Relaxed structures: amorphous SiO2/HfO2 with an oxide layer of 75% Na and 25% Be

Each slab has the added oxide between SiO2 below and HfO2 above. Learned potentials melted, quenched and relaxed it. DFT then relaxed only its middle, for up to 12 steps.

A slab (Be2Hf24Na6O101Si24), relaxed in r2SCAN:
157
Lattice="10.5 0 0 0 10.5 0 0 0 28" pbc="T T F"
O 7.506 3.908 5.103
O 5.923 6.235 5.293
O 10.264 2.8 5.38
Si 8.931 3.667 5.889
O 4.933 3.802 5.936
Si 6.281 4.722 5.864
O 3.517 6.931 5.922
O 5.306 8.948 5.935
O 1.143 0.468 6.011
O 2.437 2.69 6.017
O 4.754 1.205 6.228
O 9.44 5.187 6.199
Si 5.055 7.336 6.158
Si 0.943 2.064 6.296
O 1.452 8.335 6.417
Si 3.985 2.627 6.565
O 1.377 5.684 6.742
Si 2.263 7.018 6.925
Si 4.836 10.209 6.893
Si 1.723 9.815 6.995
O 8.547 2.899 7.272
O 3.308 9.922 7.321
O 6.855 5.044 7.354
Si 10.419 5.594 7.42
O 5.298 7.05 7.746
O 0.447 2.175 7.865
O 3.798 2.827 8.17
O 10.167 6.987 8.197
O 5.816 10.239 8.199
Si 6.586 6.3 8.338
O 7.691 7.498 8.403
O 1.031 9.946 8.417
Si 9.658 3 8.451
O 2.628 7.058 8.505
O 10.247 4.505 8.603
Na 8.163 0.038 9.396
Si 9.062 7.375 9.352
Si 5.176 0.203 9.707
O 6.246 5.637 9.707
O 9.247 2.285 9.8
Si 4.061 2.825 9.777
O 5.339 1.817 9.868
O 9.679 8.813 9.886
Si 0.779 9.348 9.909
O 3.637 10.35 10.036
Si 2.462 6.769 10.11
O 2.743 2.227 10.529
O 1.671 5.514 10.544
O 1.731 8.201 10.548
O 4.421 4.157 10.619
O 8.653 6.399 10.595
O 1.059 0.164 10.795
O 4.021 6.749 10.804
O 6.184 10.096 10.786
Si 5.149 5.589 10.874
Si 2.604 0.667 11.1
Si 8.848 2.46 11.383
O 8.1 3.886 11.431
O 8.013 1.1 11.529
Na 1.426 3.785 11.743
Si 7.957 5.474 11.796
O 6.285 5.656 12.083
Si 6.798 0.235 12.203
O 10.135 2.389 12.369
O 2.972 0.497 12.598
Na 2.978 8.736 12.943
O 7.291 9.347 12.861
O 5.971 1.227 13.152
O 8.699 5.737 13.179
O 10.342 10.453 13.604
Si 10.061 1.543 13.837
O 0.14 7.841 13.902
O 4.918 8.408 13.899
Si 6.428 8.771 14.153
O 8.53 1.627 14.283
Na 3.168 1.597 14.525
Na 6.208 5.373 14.453
O 0.754 2.131 14.748
O 7.218 7.437 14.707
Si 0.086 9.272 14.681
Hf 9.101 6.928 14.759
Hf 6.678 1.948 14.981
O 6.681 9.951 15.248
O 4.962 3.26 15.399
O 7.6 3.69 15.457
O 1.466 9.502 15.476
O 9.286 8.938 15.686
Na 4.316 8.364 16.033
Be 0.913 1.569 16.161
O 9.36 6.082 16.562
O 3.444 6.251 16.627
O 6.768 1.156 16.819
O 10.27 0.823 16.936
O 2.347 1.221 16.851
Hf 4.444 4.494 16.931
O 6.356 5.479 17.039
Hf 8.266 4.351 17.15
Hf 7.694 9.681 17.063
O 10.173 3.654 17.403
O 2.593 3.874 17.508
O 6.097 8.548 17.488
Hf 1.62 9.785 17.489
O 0.83 7.984 17.975
O 3.225 8.753 17.963
Be 1.097 4.088 18.14
O 8.361 8.138 18.318
O 4.855 3.131 18.392
Hf 2.757 6.88 18.373
O 7.979 2.922 18.542
Hf 9.824 6.844 18.496
Hf 6.461 6.895 18.49
Hf 6.265 1.703 18.65
Hf 9.886 1.913 18.581
Hf 2.939 2.105 18.607
O 8.022 0.329 18.902
O 1.068 5.578 18.906
O 4.541 0.662 19.027
O 8.131 5.625 18.976
O 4.588 5.974 18.964
O 1.105 0.331 19.097
O 1.114 2.86 19.156
O 2.844 1.592 20.669
O 6.345 1.596 20.669
O 9.845 1.591 20.67
O 2.843 6.839 20.653
O 6.34 6.843 20.653
O 9.847 6.84 20.657
O 2.844 4.31 20.854
O 6.346 4.314 20.856
O 9.848 4.31 20.852
O 2.843 9.564 20.861
O 6.345 9.568 20.864
O 9.843 9.564 20.86
Hf 1.096 5.426 21.135
Hf 4.594 5.426 21.135
Hf 8.097 5.426 21.133
Hf 1.094 0.178 21.152
Hf 4.594 0.178 21.151
Hf 8.095 0.18 21.154
Hf 2.843 8.085 22.242
Hf 6.343 8.086 22.242
Hf 9.844 8.088 22.244
Hf 2.844 2.841 22.252
Hf 6.346 2.844 22.251
Hf 9.847 2.844 22.251
O 1.097 1.545 22.628
O 4.595 1.544 22.627
O 8.095 1.546 22.628
O 1.097 6.79 22.612
O 4.592 6.789 22.61
O 8.092 6.791 22.606
O 1.094 3.988 22.67
O 4.593 3.987 22.668
O 8.098 3.989 22.666
O 1.092 9.232 22.674
O 4.592 9.23 22.672
O 8.095 9.232 22.675

A slab (Be2Hf24Na6O101Si24), relaxed in r2SCAN:
157
Lattice="10.5 0 0 0 10.5 0 0 0 28" pbc="T T F"
O 0.204 5.249 5.203
O 2.096 7.242 5.336
O 9.776 2.42 5.457
O 7.37 8.236 5.541
O 7.091 1.838 5.603
O 10 7.893 5.558
O 4.869 7.239 5.672
O 8.949 10.359 5.667
Si 0.604 6.722 5.823
Si 10.411 3.842 6.04
Si 8.625 1.405 6.089
Si 8.78 8.806 6.139
O 4.255 3.054 6.208
Si 3.409 7.758 6.181
O 3.461 9.398 6.205
Si 6.324 7.329 6.393
Si 5.748 2.313 6.49
O 1.421 3.504 6.622
O 7.015 5.874 6.583
O 5.224 0.851 7.012
O 9.135 4.276 6.952
Si 2.862 2.906 7.129
Si 3.783 0.12 7.236
O 2.651 1.291 7.199
O 6.499 3.457 7.362
Si 7.624 4.631 7.407
O 0.657 6.54 7.44
O 8.755 1.414 7.732
O 3.221 7.095 7.659
O 8.639 8.682 7.788
O 6.136 8.044 7.857
Si 1.826 6.92 8.482
O 3.176 3.6 8.588
Si 7.291 8.768 8.747
O 3.758 9.966 8.697
O 7.843 4.937 8.97
O 7.026 10.352 8.995
O 1.556 8.394 9.108
Si 8.238 0.948 9.18
O 2.081 5.834 9.618
Si 2.563 9.493 9.774
O 7.763 2.306 9.883
Si 2.803 4.412 9.934
O 9.445 0.264 10.01
O 7.659 7.921 10.037
Si 7.845 3.884 10.237
O 1.562 0.131 10.398
O 1.603 3.656 10.728
O 4.098 4.632 10.861
O 9.319 4.118 10.979
O 3.249 8.774 11.041
Si 0.117 0.397 11.125
O 6.547 4.087 11.142
Si 7.074 7.833 11.525
Si 0.223 3.487 11.579
O 5.773 8.773 11.61
O 0.077 1.893 11.748
Si 5.416 5.16 11.833
O 6.702 6.314 11.875
Si 4.319 8.244 12.109
O 4.324 6.634 12.265
O 10.275 9.873 12.355
O 8.248 8.272 12.53
Na 2.826 5.109 12.888
Na 8.857 5.832 12.905
O 0.456 4.308 12.953
O 7.972 0.459 13.118
Si 8.862 9.656 13.197
O 5.218 4.421 13.296
Be 6.829 1.33 13.619
O 4.088 8.881 13.59
O 5.391 0.791 13.674
Be 6.545 4.105 14.078
O 7.133 2.672 14.449
O 7.28 5.363 14.548
Si 4.999 9.956 14.48
Na 5.457 6.821 14.563
Na 0.691 8.081 14.556
O 9.118 9.148 14.732
Na 4.052 2.273 14.772
O 1.464 2.438 14.922
Hf 0.675 4.456 14.993
O 2.31 5.643 15.016
O 9.94 6.117 15.005
O 6.278 9.106 15.006
O 1.502 10.118 14.953
Si 0.886 1.005 15.442
O 9.766 1.153 15.766
O 4.118 10.399 15.767
O 9.532 3.909 16.155
Hf 8.334 5.724 16.163
Hf 8.141 2.374 16.26
Hf 7.88 9.344 16.283
O 7.093 0.666 16.707
O 7.248 7.449 16.79
O 1.373 7.844 16.758
O 7.185 4.11 16.935
Hf 2.69 9.539 16.934
O 1.483 0.836 17.023
O 1.334 4.397 16.993
Hf 2.579 6.091 16.996
O 3.989 7.73 17.1
O 4.772 2.402 17.268
Na 2.676 2.705 17.377
O 4.154 5.07 17.517
O 9.409 9.396 17.747
O 9.491 5.99 17.99
Hf 5.508 0.766 18.177
O 9.222 2.315 18.152
Hf 5.674 4.033 18.241
Hf 5.667 7.652 18.238
Hf 10.372 4.042 18.302
Hf 0.098 7.725 18.333
Hf 10.491 0.715 18.371
O 3.879 10.164 18.362
O 6.564 9.387 18.636
O 6.449 5.937 18.839
O 1.498 6.174 18.806
O 1.269 9.465 18.807
O 6.619 2.344 18.922
O 1.134 2.485 18.895
O 0.137 0.711 20.435
O 5.386 0.71 20.437
O 0.137 4.209 20.433
O 5.386 4.21 20.438
O 0.136 7.715 20.435
O 5.386 7.709 20.434
O 2.665 0.714 20.63
O 7.915 0.707 20.635
O 2.665 4.213 20.632
O 7.913 4.206 20.632
O 2.664 7.715 20.627
O 7.914 7.711 20.633
Hf 1.551 2.463 20.918
Hf 6.799 2.457 20.921
Hf 1.55 5.964 20.915
Hf 6.8 5.958 20.92
Hf 1.547 9.464 20.916
Hf 6.8 9.459 20.921
Hf 4.134 0.711 22.021
Hf 9.387 0.709 22.023
Hf 4.136 4.212 22.023
Hf 9.387 4.208 22.019
Hf 4.134 7.712 22.018
Hf 9.386 7.712 22.021
O 0.182 2.462 22.391
O 2.989 2.463 22.447
O 5.431 2.459 22.395
O 8.24 2.46 22.448
O 0.183 5.963 22.388
O 2.99 5.964 22.442
O 5.433 5.963 22.394
O 8.242 5.958 22.444
O 0.178 9.464 22.391
O 2.983 9.463 22.446
O 5.425 9.459 22.389
O 8.235 9.46 22.454

A slab (Be2Hf24Na6O101Si24), relaxed in r2SCAN:
157
Lattice="10.5 0 0 0 10.5 0 0 0 28" pbc="T T F"
O 7.592 0.254 5.278
O 5.003 0.852 5.269
O 8.409 8.034 5.283
O 10.147 10.115 5.504
O 2.281 0.068 5.555
O 4.732 4.597 5.718
O 7.334 5.437 5.655
O 6.743 2.852 5.824
Si 8.635 9.6 5.806
Si 6.46 1.243 5.938
O 3.147 2.494 6.022
O 2.041 4.934 5.992
Si 3.574 0.929 6.067
O 9.927 5.965 6.088
Si 8.407 6.592 6.114
Si 6.264 4.363 6.274
Si 3.355 4.049 6.407
Si 0.918 10.482 6.453
Si 0.693 5.272 6.859
O 0.814 1.424 7.175
O 8.428 9.501 7.415
O 3.861 0.274 7.542
O 6.341 0.931 7.531
O 0.218 3.897 7.524
O 7.872 6.981 7.606
O 5.873 8.886 7.722
O 0.94 9.397 7.657
O 6.105 4.55 7.905
O 3.555 4.084 8.032
O 1.153 6.205 8.087
Si 7.405 8.448 8.111
Si 5.293 10.36 8.183
Si 0.314 2.493 8.265
O 9.287 2.164 8.659
Si 4.897 4.13 8.946
Si 0.446 9.325 9.269
O 1.222 2.651 9.593
Si 0.707 6.34 9.636
O 10.438 7.8 9.616
O 7.598 8.583 9.677
O 5.288 10.412 9.788
O 9.836 10.438 9.796
O 5.082 2.87 9.864
O 4.988 5.449 9.962
Si 9.094 1.378 10.059
O 10.491 4.974 10.22
O 1.675 9.623 10.326
O 7.529 1.268 10.475
O 2.009 6.519 10.589
Si 0.509 3.5 10.86
Si 6.188 0.491 11.001
Na 3.232 2.055 10.984
O 9.72 2.449 11.16
Si 7.131 8.348 11.173
O 5.675 7.622 11.267
Si 5.334 6.045 11.388
Na 6.736 3.24 11.485
O 8.245 7.484 11.905
O 6.845 9.762 11.878
O 1.533 3.58 12.036
Si 1.662 9.512 11.961
O 5.23 1.174 12.066
Si 2.529 6.707 12.084
O 6.679 5.412 12.153
O 3.965 5.942 12.288
O 2.765 8.311 12.334
O 2 0.372 12.801
O 0.304 9.176 12.779
Si 7.921 6.28 12.931
O 9.363 5.541 13.09
O 1.559 6.156 13.274
Na 4.777 9.146 13.288
Be 5.581 1.404 13.546
O 6.326 2.707 13.723
Be 0.682 10.378 13.686
Na 1.2 2.458 13.898
Si 0.158 5.753 14.063
O 7.335 6.855 14.289
Na 3.512 5.235 14.404
O 5.226 0.456 14.681
O 4.42 7.408 14.795
O 0.386 4.41 14.947
O 0.333 0.462 15.037
Si 6.685 3.438 15.084
O 10.464 6.998 15.1
Na 2.309 8.114 15.102
O 8.201 3.878 15.182
O 5.597 4.682 15.333
Hf 5.954 6.917 15.714
O 6.191 2.543 16.431
Hf 4.839 0.534 16.553
Hf 9.71 3.956 16.578
O 3.182 5.306 16.64
O 3.472 9.602 16.574
O 8.772 2.036 16.773
O 3.65 2.209 16.813
O 8.473 5.777 16.789
O 6.513 8.506 16.844
Hf 10.173 0.615 16.862
Hf 9.913 7.237 16.978
O 9.264 9.225 16.965
O 0.704 2.577 17.22
Hf 4.731 4.067 17.205
O 5.681 5.955 17.571
O 1.285 7.785 17.566
O 0.348 5.438 17.664
O 6.321 0.411 17.991
O 1.173 0.218 18.136
Hf 2.228 5.881 18.219
Hf 7.643 9.279 18.239
Hf 2.287 2.034 18.31
Hf 7.418 2.132 18.278
Hf 2.586 9.198 18.276
Hf 7.389 5.502 18.446
O 6.149 3.757 18.657
O 8.708 3.878 18.686
O 3.605 0.475 18.84
O 8.754 0.499 18.826
O 3.231 3.942 18.789
O 8.526 7.398 18.79
O 3.466 7.427 18.853
O 2.275 2.179 20.45
O 2.27 9.174 20.45
O 7.524 2.182 20.461
O 2.272 5.683 20.454
O 7.519 5.684 20.467
O 7.518 9.177 20.463
O 4.802 5.678 20.648
O 4.804 2.178 20.651
O 10.051 2.18 20.655
O 10.048 5.679 20.655
O 4.799 9.175 20.656
O 10.047 9.175 20.659
Hf 3.69 0.426 20.933
Hf 8.938 0.427 20.945
Hf 3.688 3.927 20.933
Hf 8.936 3.928 20.948
Hf 3.685 7.426 20.936
Hf 8.932 7.428 20.949
Hf 1.028 2.176 22.038
Hf 6.273 2.176 22.045
Hf 1.023 5.676 22.041
Hf 6.268 5.677 22.048
Hf 1.027 9.174 22.04
Hf 6.272 9.175 22.048
O 2.321 0.424 22.404
O 7.568 0.429 22.416
O 2.321 3.923 22.407
O 7.568 3.924 22.422
O 2.321 7.429 22.414
O 7.568 7.431 22.427
O 5.126 0.428 22.467
O 10.381 0.427 22.467
O 5.125 3.93 22.464
O 10.38 3.93 22.469
O 5.125 7.424 22.467
O 10.379 7.424 22.471

A slab (Be2Hf24Na6O101Si24), relaxed in r2SCAN:
157
Lattice="10.5 0 0 0 10.5 0 0 0 28" pbc="T T F"
O 1.678 7.81 5.208
O 2.26 10.498 5.441
O 1.025 2.388 5.651
O 1.518 5.007 5.706
O 9.948 6.637 5.673
O 4.038 8.484 5.86
O 7.526 5.428 5.979
Si 1.042 6.544 5.99
Si 2.509 8.99 5.966
Si 2.102 1.363 6.316
O 3.497 2.172 6.306
O 5.216 6.1 6.341
O 5.747 3.474 6.381
Si 0.705 3.779 6.426
O 9.637 4.157 6.399
O 5.687 0.768 6.466
Si 9.001 5.64 6.528
Si 6.244 4.941 6.827
Si 4.978 2.168 6.921
Si 4.938 7.596 6.869
O 6.199 8.6 7.141
O 2.074 9.091 7.519
O 1.365 6.654 7.589
Si 6.011 10.142 7.607
O 1.629 1.094 7.865
O 0.963 3.523 8.028
O 8.922 6.267 8.02
O 4.189 7.248 8.237
O 7.383 0.137 8.275
O 9.574 1.588 8.324
O 6.573 4.87 8.434
Si 1.471 7.997 8.514
O 4.911 2.234 8.564
O 4.709 10.22 8.633
Si 0.591 2.062 8.668
O 10.448 8.305 8.941
Si 8.236 1.189 9.143
O 7.386 2.516 9.073
Si 9.244 7.276 9.323
Si 4.644 1.034 9.577
Si 7.168 3.97 9.624
Na 1.694 5.115 9.784
O 2.291 7.587 9.847
Si 3.974 7.319 9.896
O 8.074 8.187 9.983
O 8.62 4.328 10.203
O 0.695 2.138 10.278
O 3.353 1.487 10.436
O 8.576 0.357 10.486
O 4.035 5.735 10.531
O 9.996 6.374 10.49
O 5.893 1.014 10.572
O 6.108 4.02 10.796
O 4.66 8.327 10.826
Si 8.268 9.382 11.202
Si 9.448 5.097 11.348
Si 4.979 4.851 11.559
O 0.323 4.254 11.684
Na 1.13 8.749 11.75
Si 0.529 2.597 11.856
Si 3.52 2.042 11.975
O 6.807 9.62 12.038
Si 6.013 0.55 12.102
O 4.062 3.6 12.14
O 9.441 8.939 12.134
O 1.998 2.196 12.521
O 8.506 5.45 12.588
O 5.791 5.787 12.628
O 4.44 0.854 12.653
O 9.898 2.052 12.792
O 6.839 1.552 12.998
Na 5.121 8.053 13.013
Si 7.179 5.571 13.588
O 2.211 8.962 13.627
Na 9.551 7.912 14.072
O 6.884 4.181 14.308
Be 9.816 2.175 14.353
Na 1.646 0.396 14.553
O 7.509 6.798 14.56
Hf 6.46 2.336 14.728
O 1.113 6.799 14.742
O 3.886 7.127 14.719
Si 2.399 7.825 14.697
Na 2.415 3.956 14.805
O 8.434 2.064 15.147
O 0.614 2.332 15.109
O 4.488 2.533 15.135
O 2.376 8.211 16.354
O 6.078 8.316 16.444
O 2.799 0.248 16.52
O 6.239 0.922 16.543
O 9.566 7.943 16.492
O 9.612 0.017 16.646
Be 0.832 2.399 16.59
O 9.514 5.477 16.573
O 2.67 5.625 16.677
O 5.997 5.722 16.657
Hf 4.382 7.042 16.733
Hf 7.731 7.021 16.709
Hf 0.731 6.725 16.784
Hf 4.105 1.644 16.9
Hf 8.432 1.497 17.077
O 2.25 2.81 17.12
O 10.111 2.631 17.561
O 7.615 3.284 17.813
Hf 6.093 9.655 18.04
O 4.538 3.253 18.093
Hf 2.48 9.555 18.089
Hf 2.746 4.4 18.209
Hf 9.409 4.378 18.184
Hf 6.08 4.508 18.237
O 4.292 8.453 18.192
Hf 9.7 9.316 18.174
O 0.883 8.114 18.314
O 7.775 8.403 18.256
O 0.813 5.312 18.529
O 4.401 0.439 18.612
O 7.814 5.735 18.624
O 0.853 0.179 18.698
O 7.814 0.392 18.667
O 4.34 5.739 18.659
O 2.585 4.453 20.306
O 6.087 4.453 20.307
O 9.587 4.455 20.309
O 2.587 9.703 20.295
O 6.084 9.706 20.296
O 9.587 9.709 20.294
O 2.586 1.73 20.49
O 6.086 1.73 20.493
O 9.586 1.734 20.491
O 2.587 6.977 20.501
O 6.087 6.978 20.499
O 9.587 6.98 20.489
Hf 0.835 0.615 20.777
Hf 4.335 0.614 20.775
Hf 7.836 0.617 20.776
Hf 0.835 5.863 20.79
Hf 4.336 5.863 20.791
Hf 7.837 5.862 20.791
Hf 2.586 3.196 21.885
Hf 6.086 3.196 21.887
Hf 9.586 3.196 21.889
Hf 2.587 8.452 21.882
Hf 6.087 8.452 21.882
Hf 9.587 8.45 21.876
O 0.835 9.742 22.248
O 4.334 9.743 22.249
O 7.833 9.742 22.245
O 0.836 2.046 22.308
O 4.334 2.047 22.306
O 7.836 2.047 22.31
O 0.837 4.489 22.262
O 4.335 4.489 22.26
O 7.835 4.489 22.264
O 0.832 7.302 22.311
O 4.337 7.302 22.314
O 7.84 7.303 22.311

A slab (Be2Hf24Na6O101Si24), relaxed in r2SCAN:
157
Lattice="10.5 0 0 0 10.5 0 0 0 28" pbc="T T F"
O 0.426 2.668 5.104
O 3.056 2.138 5.226
O 5.72 2.302 5.169
O 8.345 2.953 5.257
O 6.562 4.777 5.735
Si 6.883 3.196 5.864
Si 4.426 1.811 6.017
Si 9.728 3.36 5.965
Si 1.737 2.535 6.06
O 10.031 4.957 6.09
O 4.343 6.039 6.059
O 3.531 8.483 6.138
O 1.696 6.511 6.238
O 4.562 0.267 6.394
Si 3.181 6.99 6.639
O 1.871 3.975 6.829
Si 5.746 5.693 6.784
Si 0.891 5.282 6.93
O 1.403 1.349 7.136
O 6.633 6.939 7.272
Si 4.098 9.515 7.26
O 4.299 2.592 7.441
O 6.863 2.815 7.459
O 9.836 2.84 7.519
O 9.449 0.381 7.994
Si 0.095 1.511 8.092
O 5.412 4.876 8.145
O 5.341 8.984 8.149
Si 5.512 3.273 8.259
O 3.284 7.019 8.274
O 7.892 8.933 8.321
O 2.936 9.624 8.412
O 0.522 5.616 8.468
Si 6.588 8.017 8.476
Si 8.498 10.187 9.115
Si 2.666 8.243 9.234
O 1.079 8.034 9.36
O 9.181 6.849 9.619
O 0.51 1.627 9.673
Si 0.261 6.653 9.654
O 7.4 0.665 9.796
O 5.184 3.037 9.802
Na 3.912 5.355 9.934
O 6.784 7.592 10.041
O 9.13 9.344 10.368
Si 8.361 7.864 10.583
O 3.451 7.991 10.591
O 2.868 1.959 10.714
O 0.837 6.059 11.021
Si 1.277 2.041 11.072
Si 4.393 2.341 11.08
Si 6.847 0.792 11.362
O 5.218 0.994 11.353
O 0.945 3.563 11.448
O 7.509 2.056 12.038
O 4.617 6.118 11.951
Si 0.39 4.921 12.127
O 8.631 7.515 12.088
Si 3.896 7.594 12.116
O 7.13 9.838 12.071
O 4.383 3.526 12.175
O 0.869 1.128 12.376
O 9.329 4.909 12.411
O 4.837 8.758 12.625
Na 9.573 9.733 12.631
O 6.649 4.578 12.867
Si 5 4.838 12.964
O 2.605 7.52 13.025
Be 7.249 2.992 13.187
Si 6.255 9.142 13.321
O 1.237 5.331 13.447
Hf 7.983 6.081 13.379
O 6.798 7.713 13.901
Si 1.021 1.585 14.019
O 0.271 7.813 14.046
Si 1.574 6.821 14.068
O 2.461 2.212 14.341
O 10.285 2.529 14.43
O 4.581 5.107 14.44
O 6.09 10.319 14.369
O 7.336 2.606 14.658
O 8.942 10.177 14.874
O 1.107 0.278 15.041
O 8.559 5.452 15.108
Na 2.555 4.317 15.301
O 2.165 6.594 15.508
Hf 10.44 9.023 15.579
Hf 7.41 0.52 15.737
Hf 8.969 3.322 15.765
Na 5.215 7.355 15.809
Na 5.604 3.751 15.912
Hf 2.875 1.093 16.177
O 4.052 10.123 16.282
O 3.694 2.874 16.717
O 9.424 7.821 16.776
O 10.289 4.396 16.877
Be 2.3 7.219 16.95
O 8.457 1.839 16.999
O 1.354 8.779 16.953
O 7.49 4.214 17.115
O 7.154 9.687 17.062
Hf 8.546 6.006 17.196
O 3.74 7.613 17.437
O 6.895 6.911 17.711
O 1.512 6.378 18.133
O 2.873 0.905 18.197
O 5.799 1.645 18.174
Hf 3.74 9.397 18.226
Hf 7.32 8.586 18.642
Hf 4.018 2.569 18.704
Hf 7.309 2.882 18.676
Hf 0.454 4.678 18.736
Hf 0.37 8.01 18.698
O 9.592 6.283 18.871
Na 4.048 6.13 19.09
O 2.28 3.852 19.169
O 5.583 3.94 19.219
O 9.191 9.109 19.214
O 5.511 9.198 19.216
O 9.162 3.717 19.262
O 2.077 9.001 19.305
O 0.394 2.534 20.884
O 3.896 2.534 20.881
O 7.404 2.532 20.885
O 0.394 7.785 20.874
O 3.895 7.786 20.874
O 7.399 7.781 20.876
O 0.392 5.059 21.076
O 3.894 5.059 21.078
O 7.396 5.058 21.077
O 0.394 10.312 21.068
O 3.898 10.312 21.07
O 7.397 10.309 21.066
Hf 2.142 3.945 21.367
Hf 5.645 3.946 21.368
Hf 9.144 3.941 21.371
Hf 2.144 9.198 21.354
Hf 5.646 9.195 21.358
Hf 9.145 9.192 21.354
Hf 0.394 1.277 22.464
Hf 3.897 1.281 22.463
Hf 7.398 1.274 22.463
Hf 0.393 6.533 22.46
Hf 3.892 6.534 22.461
Hf 7.395 6.531 22.463
O 2.146 2.572 22.838
O 5.644 2.572 22.838
O 9.146 2.569 22.846
O 2.141 7.825 22.827
O 5.641 7.827 22.833
O 9.145 7.824 22.832
O 2.145 0.131 22.883
O 5.649 0.13 22.886
O 9.143 0.126 22.884
O 2.142 5.384 22.891
O 5.644 5.386 22.89
O 9.142 5.382 22.894

A slab (Be2Hf24Na6O101Si24), relaxed in r2SCAN:
157
Lattice="10.5 0 0 0 10.5 0 0 0 28" pbc="T T F"
O 8.34 2.939 5.208
O 9.342 5.638 5.448
O 2.795 9.296 5.639
O 4.373 0.968 5.796
O 0.444 3.66 5.807
O 0.24 7.899 5.772
Si 9.357 4.074 5.894
O 2.63 5.498 5.913
O 7.881 7.636 6.169
O 5.598 9.187 6.219
O 5.832 3.13 6.337
Si 9.432 7.019 6.315
Si 4.148 9.952 6.344
O 2.979 3.093 6.413
Si 1.805 4.212 6.538
O 5.072 6.774 6.506
Si 1.552 8.604 6.511
Si 4.413 2.364 6.645
Si 7.42 2.819 6.617
Si 6.339 7.835 6.783
Si 3.541 6.37 6.961
O 8.438 3.956 7.293
O 2.469 7.542 7.376
O 0.802 9.751 7.375
O 7.462 1.465 7.55
O 9.897 6.681 7.856
O 3.784 10.035 7.936
O 1.189 4.68 7.995
O 4.423 2.023 8.233
O 3.766 5.393 8.236
O 6.7 7.83 8.36
Si 0.62 0.262 8.614
O 9.77 1.144 8.601
O 1.883 1.278 8.615
Si 3.447 0.871 8.798
Si 0.252 5.694 8.856
Si 8.202 1.289 9.005
O 9.792 4.703 9.725
Si 6.814 7.242 9.848
O 0.671 9.692 9.802
O 7.769 10.435 9.789
Si 4.042 5.609 9.856
O 0.992 6.606 9.919
O 7.823 2.513 9.987
O 5.585 6.211 10.1
O 8.272 6.7 10.229
O 3.583 0.539 10.386
O 3.994 4.073 10.395
O 3.138 6.521 10.817
Si 9.133 5.512 10.964
O 6.712 8.438 10.982
Si 7.821 9.642 11.211
Si 0.52 9.502 11.38
Si 7.496 3.073 11.476
O 7.899 4.64 11.592
Si 1.425 6.579 11.575
O 9.398 9.385 11.621
Na 4.123 8.411 11.711
O 5.881 2.874 11.769
Si 4.354 3.488 11.847
Si 2.892 0.715 11.89
O 1.335 8.22 11.916
O 1.264 0.381 11.953
O 10.302 5.997 11.962
O 3.291 2.303 12.279
O 7.267 10.449 12.485
O 8.324 2.346 12.628
Na 6.319 6.251 12.775
O 3.644 10.267 12.888
Be 8.385 0.914 13.027
Na 5.425 0.991 12.984
O 4.405 4.621 12.977
O 2.08 5.883 12.993
O 4.349 7.231 13.581
Si 3.562 5.869 13.75
O 9.043 0.35 14.248
O 7.431 5.391 14.493
Na 3.093 9.038 14.683
Na 7.656 3.223 14.786
O 7.41 8.079 14.81
Be 10.417 10.375 14.819
O 6.183 1.111 14.99
Na 2.2 2.637 14.965
O 0.232 8.916 15.145
Hf 7.422 10.023 15.188
O 3.636 5.343 15.318
O 0.672 0.993 15.498
Si 7.401 6.597 15.48
O 3.602 0.013 16.604
O 6.224 3.24 16.647
O 6.176 6.465 16.588
O 8.685 6.609 16.632
Hf 5.196 1.294 16.815
O 3.729 2.961 16.807
O 8.949 3.21 16.838
Hf 4.924 4.769 16.847
O 6.297 9.952 16.839
O 8.893 10.138 16.766
O 0.966 3.307 16.864
O 0.845 6.519 16.895
Hf 10.177 8.254 16.856
Hf 10.244 1.574 17.108
Hf 10.287 4.864 17.382
O 1.232 8.738 18.007
O 1.308 1.262 18.337
Hf 2.414 3.046 18.336
Hf 7.501 3.167 18.336
Hf 2.709 10.143 18.314
O 6.481 1.387 18.426
O 3.635 5.163 18.403
Hf 7.551 10.009 18.43
Hf 2.25 6.733 18.457
Hf 7.36 6.686 18.45
O 6.326 4.87 18.585
O 9.017 8.315 18.721
O 8.999 1.394 18.818
O 1.172 4.883 18.824
O 8.915 4.935 18.833
O 3.568 8.28 18.829
O 6.477 8.342 18.826
O 3.789 1.408 18.874
O 2.582 3.138 20.487
O 7.834 3.138 20.478
O 2.583 6.637 20.489
O 7.834 6.637 20.477
O 2.582 10.14 20.488
O 7.833 10.139 20.478
O 5.108 3.133 20.683
O 10.361 3.135 20.678
O 5.108 6.633 20.681
O 10.361 6.635 20.676
O 5.108 10.133 20.683
O 10.36 10.133 20.679
Hf 3.995 1.384 20.975
Hf 9.247 1.384 20.963
Hf 3.995 4.883 20.974
Hf 9.247 4.884 20.962
Hf 3.996 8.383 20.973
Hf 9.248 8.383 20.962
Hf 1.33 3.133 22.07
Hf 6.584 3.133 22.065
Hf 1.329 6.633 22.07
Hf 6.584 6.632 22.064
Hf 1.33 10.133 22.071
Hf 6.584 10.132 22.065
O 2.624 1.387 22.447
O 7.877 1.386 22.435
O 2.624 4.884 22.446
O 7.877 4.886 22.433
O 2.625 8.386 22.444
O 7.876 8.385 22.432
O 0.183 1.384 22.491
O 5.437 1.383 22.496
O 0.183 4.885 22.492
O 5.437 4.883 22.495
O 0.183 8.382 22.492
O 5.437 8.382 22.496
